Relaxed crystal structures

BaNi2P4 (I4/mmm), relaxed in PBE:
{"group": "I4/mmm", "cell": {"a": 6.588, "c": 5.762}, "sites": [["Ba", "2a", 0, 0, 0], ["Ni", "4d", 0, 0.5, 0.25], ["P", "8j", 0.258, 0.5, 0]]}

BaCu2P4 (I4/mmm), relaxed in PBE:
{"group": "I4/mmm", "cell": {"a": 6.673, "c": 6.071}, "sites": [["Ba", "2a", 0, 0, 0], ["Cu", "4d", 0, 0.5, 0.25], ["P", "8j", 0.2616, 0.5, 0]]}

BaP2N4 (P6322), relaxed in PBE:
{"group": "P6_322", "cell": {"a": 5.044, "c": 8.549}, "sites": [["Ba", "2b", 0, 0, 0.25], ["P", "4f", "1/3", "2/3", 0.0586], ["N", "2c", "1/3", "2/3", 0.25], ["N", "6g", 0.3883, 0, 0]]}

BaP2N4 (Ima2), relaxed in PBE:
{"group": "Ima2", "cell": {"a": 8.565, "b": 8.727, "c": 5.089}, "sites": [["Ba", "4b", 0.25, 0.5319, 0.07], ["P", "8c", 0.0621, 0.1656, 0.0855], ["N", "4a", 0, 0, 0.1929], ["N", "8c", -0.0063, 0.2014, 0.7891], ["N", "4b", 0.25, 0.1617, 0.0829]]}

BaP2N4 (Imm2), relaxed in PBE:
{"group": "Imm2", "cell": {"a": 8.478, "b": 8.861, "c": 5.033}, "sites": [["Ba", "2a", 0, 0, 0.5], ["Ba", "2b", 0, 0.5, 0.0624], ["P", "8e", 0.1913, 0.1681, -0.0012], ["N", "4d", 0, 0.1733, 1.0354], ["N", "4c", 0.2605, 0, 0.087], ["N", "8e", 0.2336, 0.1988, 0.6844]]}

BaP2N4 (P-31m), relaxed in PBE:
{"group": "P-31m", "cell": {"a": 5.116, "c": 8.329}, "sites": [["Ba", "1a", 0, 0, 0], ["Ba", "1b", 0, 0, 0.5], ["P", "4h", "1/3", "2/3", 0.3054], ["N", "2d", "1/3", "2/3", 0.5], ["N", "6k", 0.4087, 0, 0.2362]]}

BaRu5P3 (Cmcm), relaxed in PBE:
{"group": "Cmcm", "cell": {"a": 3.915, "b": 12.447, "c": 12.151}, "sites": [["Ba", "4c", 0, 0.8414, 0.25], ["Ru", "4a", 0, 0, 0], ["Ru", "8f", 0, 0.5564, 0.1468], ["Ru", "8f", 0, 0.2013, 0.0688], ["P", "8f", 0, 0.3827, 0.0367], ["P", "4c", 0, 0.127, 0.25]]}
